Relaxed structures: I41/amd Sn(110) on I4/m Nb5Te4(110)

8 cells of Sn(110) on 4 of Nb5Te4(110), with [1-11] along [1-13]; the film is strained by +3.6% and −1.1% in the plane and −0.8% along its normal. The learned potential PET-MAD placed the film on the substrate, for up to three pairs of terminations. DFT then relaxed up to 6 Å on each side of the interface, with the rest of the substrate held and the rest of the film rigid, and the same atoms of each slab alone.

The interface (Nb40Sn48Te32), relaxed in r2SCAN+rVV10:
120
Lattice="5.527 7.309 0 -9.2116 7.309 0 0 0 38.4" pbc="T T F"
Te -1.842 1.659 6.704
Te -7.369 8.968 6.704
Te -3.685 8.968 6.704
Te 0 8.968 6.704
Nb -5.529 6.927 7.402
Nb -1.844 6.927 7.402
Nb 1.84 6.927 7.402
Nb -3.687 14.236 7.402
Te -3.686 4.812 7.466
Te -0.001 4.812 7.466
Te -5.528 12.121 7.466
Te -1.843 12.121 7.466
Nb 0 2.356 8.824
Nb -5.527 9.665 8.824
Nb -1.843 9.665 8.824
Nb 1.842 9.665 8.824
Nb -7.369 7.412 9.345
Nb -3.685 7.412 9.345
Nb 0 7.412 9.345
Nb 3.685 7.412 9.345
Nb -5.526 5.101 9.68
Nb -1.841 5.101 9.68
Nb 1.843 5.101 9.68
Nb -3.683 12.41 9.68
Te -1.842 2.594 10.982
Te 1.842 2.594 10.982
Te -3.684 9.903 10.982
Te 0 9.903 10.982
Nb 0 0.502 11.487
Nb -5.527 7.811 11.487
Nb -1.842 7.811 11.487
Nb 1.842 7.811 11.487
Te -3.685 5.667 11.768
Te 0 5.667 11.768
Te 3.685 5.667 11.768
Te -1.842 12.976 11.768
Te 0 1.642 14.018
Te -5.527 8.95 14.018
Te -1.842 8.95 14.018
Te 1.842 8.95 14.018
Nb -7.369 6.807 14.299
Nb -3.685 6.807 14.299
Nb 0 6.807 14.299
Nb 3.685 6.807 14.299
Te -1.85 4.727 14.799
Te -3.683 12.055 14.857
Te 1.869 4.771 15.025
Te -5.539 4.759 15.054
Nb -1.948 2.229 16.065
Nb 0.104 9.438 16.105
Nb -7.244 9.482 16.069
Nb -3.786 9.55 16.103
Nb -1.897 7.27 16.432
Nb -5.519 7.277 16.545
Nb 5.492 7.278 16.507
Nb 1.917 7.261 16.573
Nb -0.174 5.127 17.02
Nb -3.501 4.973 17.056
Nb -5.348 12.29 17.107
Nb -2.042 12.426 17.131
Te 0.009 2.55 18.053
Te -1.855 9.839 18.172
Te -5.532 9.669 18.377
Te 1.891 9.697 18.351
Nb -3.482 7.623 18.625
Nb -0.186 7.643 18.556
Nb -7.578 7.638 18.73
Nb 3.913 7.689 18.803
Te -5.487 5.667 19.041
Te 1.85 5.668 19.083
Te -1.811 5.477 19.286
Te -3.741 12.749 19.415
Sn 0.06 1.75 21.094
Sn 0.118 8.584 21.279
Sn -3.143 8.043 21.494
Sn -7.117 7.005 21.631
Sn 3.006 7.528 21.647
Sn -4.531 10.653 21.734
Sn -0.188 11.454 21.824
Sn -0.986 4.402 21.995
Sn -3.516 5.455 23.212
Sn 0.948 6.061 23.46
Sn 2.309 3.347 23.584
Sn -3.96 14.197 23.581
Sn -5.313 7.943 23.732
Sn -2.49 11.475 23.662
Sn -2.3 2.307 23.939
Sn -1.037 8.607 23.942
Sn 0.724 10.483 25.516
Sn -0.448 3.973 25.608
Sn -6.467 5.801 25.635
Sn -8.116 8.607 25.559
Sn -5.37 12.204 25.633
Sn -2.128 6.505 25.681
Sn -3.685 9.525 25.652
Sn 2.242 7.476 25.761
Sn -2.701 3.57 27.727
Sn 1.674 4.483 27.727
Sn -4.313 6.311 27.727
Sn 0.062 7.224 27.727
Sn 4.438 8.138 27.727
Sn -5.925 9.051 27.727
Sn -1.55 9.965 27.727
Sn -3.162 12.706 27.727
Sn 0.297 2.656 29.808
Sn -1.315 5.397 29.808
Sn 3.061 6.31 29.808
Sn -7.303 7.224 29.808
Sn -2.927 8.137 29.808
Sn 1.448 9.051 29.808
Sn -4.539 10.878 29.808
Sn -0.164 11.792 29.808
Sn -1.893 2.205 31.77
Sn -3.505 4.946 31.77
Sn 0.87 5.859 31.77
Sn -5.117 7.686 31.77
Sn -0.742 8.6 31.77
Sn -6.729 10.427 31.77
Sn -2.354 11.341 31.77
Sn -3.966 14.082 31.77

The strained slab of I41/amd Sn(110) alone (Sn48), relaxed in r2SCAN+rVV10:
48
Lattice="5.527 7.309 0 -9.2116 7.309 0 0 0 24" pbc="T T F"
Sn 0.267 3.502 6.904
Sn -5.72 5.329 6.905
Sn -1.344 6.242 6.9
Sn 3.03 7.152 6.895
Sn -7.331 8.072 6.906
Sn -2.955 8.98 6.894
Sn 1.419 9.894 6.898
Sn -4.569 11.72 6.893
Sn -1.701 2.273 8.783
Sn -3.309 5.016 8.784
Sn 1.065 5.936 8.784
Sn -4.919 7.761 8.784
Sn -0.55 8.676 8.783
Sn -6.532 10.505 8.786
Sn -2.164 11.411 8.782
Sn -3.775 14.151 8.781
Sn 1.014 1.75 10.913
Sn -0.598 4.492 10.914
Sn 3.776 5.407 10.916
Sn -6.586 6.317 10.913
Sn -2.211 7.234 10.914
Sn 2.163 8.146 10.915
Sn -3.825 9.974 10.914
Sn 0.553 10.887 10.915
Sn -1.078 0.933 13.019
Sn -2.69 3.674 13.019
Sn 1.686 4.587 13.019
Sn -4.302 6.415 13.019
Sn 0.074 7.328 13.019
Sn -5.914 9.155 13.019
Sn -1.538 10.069 13.019
Sn -3.15 12.81 13.019
Sn 0.309 2.76 15.1
Sn -5.679 4.587 15.1
Sn -1.303 5.501 15.1
Sn 3.072 6.415 15.1
Sn -7.291 7.328 15.1
Sn -2.915 8.242 15.1
Sn 1.46 9.155 15.1
Sn -4.527 10.983 15.1
Sn -1.882 2.309 17.062
Sn -3.494 5.05 17.062
Sn 0.882 5.963 17.062
Sn -5.106 7.791 17.062
Sn -0.73 8.704 17.062
Sn -6.718 10.531 17.062
Sn -2.342 11.445 17.062
Sn -3.954 14.186 17.062
